Relaxed point defects in FeCoNi2 (P4/mmm)

Each is one defect in a periodic cell, named by the atoms that it adds and removes. Nearby atoms may have rearranged, and its site needn't be the most stable one. Unless it was free, the lattice is the bulk crystal's, which may come from another functional.

One Fe vacancy (Co16Fe15Ni32, net moment 94 μB), relaxed in r2SCAN:
63
Lattice="-6.9645 -6.9645 0 6.9645 -6.9645 0 0 6.9645 7.1688" pbc="T T T"
Fe 0 -10.439 0
Co -1.737 -8.702 0
Co 1.737 -8.702 0
Fe -3.474 -6.964 0
Fe 0 -6.964 0
Fe 3.474 -6.964 0
Co -5.298 -5.298 0
Co 5.298 -5.298 0
Co -1.737 -5.227 0
Co 1.737 -5.227 0
Fe -3.482 -3.482 0
Fe 0 -3.49 0
Fe 3.482 -3.482 0
Co -1.667 -1.667 0
Co 1.667 -1.667 0
Ni -1.742 -10.454 1.771
Ni 1.742 -10.454 1.771
Ni -3.489 -8.706 1.771
Ni 0 -8.706 1.789
Ni 3.489 -8.706 1.771
Ni -1.741 -6.964 1.789
Ni 1.741 -6.964 1.789
Ni -3.489 -5.222 1.771
Ni 0 -5.223 1.789
Ni 3.489 -5.222 1.771
Ni -1.742 -3.475 1.771
Ni 1.742 -3.475 1.771
Ni 0 -1.729 1.79
Ni -1.729 0 1.79
Ni 1.729 0 1.79
Ni 0 1.729 1.79
Fe 0 -6.964 3.587
Co -5.218 -5.218 3.591
Co -1.746 -5.218 3.578
Co 1.746 -5.218 3.578
Co 5.218 -5.218 3.591
Fe -3.482 -3.482 3.584
Fe 0 -3.482 3.584
Fe 3.482 -3.482 3.584
Co -5.218 -1.746 3.578
Co -1.746 -1.746 3.591
Co 1.746 -1.746 3.591
Co 5.218 -1.746 3.578
Fe -3.482 0 3.584
Fe 0 0 3.582
Fe 3.482 0 3.584
Fe 0 3.482 3.584
Ni 0 -8.694 5.379
Ni -1.729 -6.964 5.379
Ni 1.729 -6.964 5.379
Ni 0 -5.235 5.379
Ni -1.742 -3.489 5.397
Ni 1.742 -3.489 5.397
Ni -3.489 -1.742 5.397
Ni 0 -1.741 5.38
Ni 3.489 -1.742 5.397
Ni -1.741 0 5.38
Ni 1.741 0 5.38
Ni -3.489 1.742 5.397
Ni 0 1.741 5.38
Ni 3.489 1.742 5.397
Ni -1.742 3.489 5.397
Ni 1.742 3.489 5.397

One Co vacancy (Co15Fe16Ni32, net moment 94.6 μB), relaxed in r2SCAN:
63
Lattice="-6.9645 -6.9645 0 6.9645 -6.9645 0 0 6.9645 7.1688" pbc="T T T"
Co -1.731 -12.188 0
Fe 0.031 -10.478 0
Co -5.223 -8.696 0
Co -1.741 -8.706 0
Co 1.741 -8.716 0
Fe 0 -6.964 0
Fe 3.482 -6.964 0
Fe -6.933 -6.933 0
Fe -3.513 -6.933 0
Co -1.751 -5.223 0
Co 1.741 -5.223 0
Fe -3.513 -3.513 0
Fe 0 -3.483 0
Fe 3.482 -3.483 0
Co -1.741 -1.741 0
Ni -1.738 -10.446 1.79
Ni -3.482 -8.703 1.79
Ni -0.001 -8.709 1.79
Ni -5.223 -6.958 1.788
Ni -1.744 -6.965 1.79
Ni 1.741 -6.964 1.789
Ni -6.958 -5.223 1.788
Ni -3.489 -5.223 1.788
Ni 0.001 -5.223 1.789
Ni 3.481 -5.223 1.789
Ni -5.223 -3.489 1.788
Ni -1.744 -3.482 1.79
Ni 1.741 -3.483 1.789
Ni -3.482 -1.744 1.79
Ni -0.001 -1.738 1.79
Ni -1.738 -0.001 1.79
Fe -0.001 -6.965 3.578
Fe 3.483 -6.965 3.578
Co -5.223 -5.223 3.574
Co -1.741 -5.223 3.584
Co 1.741 -5.223 3.595
Fe -3.482 -3.482 3.591
Fe -0.001 -3.482 3.578
Fe 3.483 -3.482 3.578
Co -5.223 -1.741 3.584
Co -1.741 -1.741 3.584
Co 1.741 -1.741 3.584
Co 5.223 -1.741 3.584
Fe -0.001 -0.001 3.591
Fe 3.483 -0.001 3.591
Co -1.741 1.741 3.584
Fe -0.001 3.483 3.591
Ni 1.741 -6.958 5.38
Ni 0.006 -5.223 5.38
Ni 3.476 -5.223 5.38
Ni -1.738 -3.482 5.379
Ni 1.741 -3.489 5.38
Ni 5.22 -3.482 5.379
Ni -3.482 -1.738 5.379
Ni -0.001 -1.744 5.379
Ni 3.483 -1.744 5.379
Ni 6.964 -1.738 5.379
Ni -1.744 -0.001 5.379
Ni 1.741 0.001 5.38
Ni 5.226 -0.001 5.379
Ni 0.001 1.741 5.38
Ni 3.481 1.741 5.38
Ni 1.741 3.481 5.38

One Ni vacancy (Co16Fe16Ni31, net moment 95.8 μB), relaxed in r2SCAN:
63
Lattice="-6.9645 -6.9645 0 6.9645 -6.9645 0 0 6.9645 7.1688" pbc="T T T"
Fe 0 -10.45 0.028
Co -5.242 -5.223 0.049
Co 5.242 -5.223 0.049
Fe 0 0.003 0.028
Ni 0 -8.714 1.792
Ni -1.734 -6.966 1.792
Ni 1.734 -6.966 1.792
Ni -5.221 -6.949 1.792
Ni 5.221 -6.949 1.792
Ni -3.467 -5.223 1.792
Ni 0 -5.223 1.792
Ni 3.467 -5.223 1.792
Ni -5.221 -3.497 1.792
Ni -1.734 -3.481 1.792
Ni 1.734 -3.481 1.792
Ni 5.221 -3.497 1.792
Ni -3.482 -1.741 1.792
Ni 0 -1.732 1.792
Ni 3.482 -1.741 1.792
Co -5.242 -5.223 3.536
Co 5.242 -5.223 3.536
Fe 0 -10.45 3.557
Co -1.74 -8.702 3.586
Co 1.74 -8.702 3.586
Fe -3.467 -6.963 3.587
Fe 0 -6.963 3.591
Fe 3.467 -6.963 3.587
Co -1.732 -5.223 3.592
Co 1.732 -5.223 3.592
Fe -3.467 -3.484 3.587
Fe 0 -3.483 3.591
Fe 3.467 -3.484 3.587
Co -1.74 -1.744 3.586
Co 1.74 -1.744 3.586
Fe 0 0.003 3.557
Ni 0 -5.223 5.398
Ni -5.227 -3.49 5.356
Ni -1.737 -3.49 5.397
Ni 1.737 -3.49 5.397
Ni 5.227 -3.49 5.356
Ni -3.482 -1.741 5.377
Ni 0 -1.741 5.377
Ni 3.482 -1.741 5.377
Ni -5.227 0.008 5.397
Ni -1.737 0.008 5.356
Ni 1.737 0.008 5.356
Ni 5.227 0.008 5.397
Ni -3.482 1.741 5.377
Ni 0 1.741 5.355
Ni 3.482 1.741 5.377
Ni 0 5.223 5.377
Co -1.74 -1.738 7.167
Co 1.74 -1.738 7.167
Fe -3.467 0.002 7.166
Fe 0 0.001 7.163
Fe 3.467 0.002 7.166
Co -1.732 1.741 7.161
Co 1.732 1.741 7.161
Fe -3.467 3.481 7.166
Fe 0 3.481 7.163
Fe 3.467 3.481 7.166
Co -1.74 5.22 7.167
Co 1.74 5.22 7.167
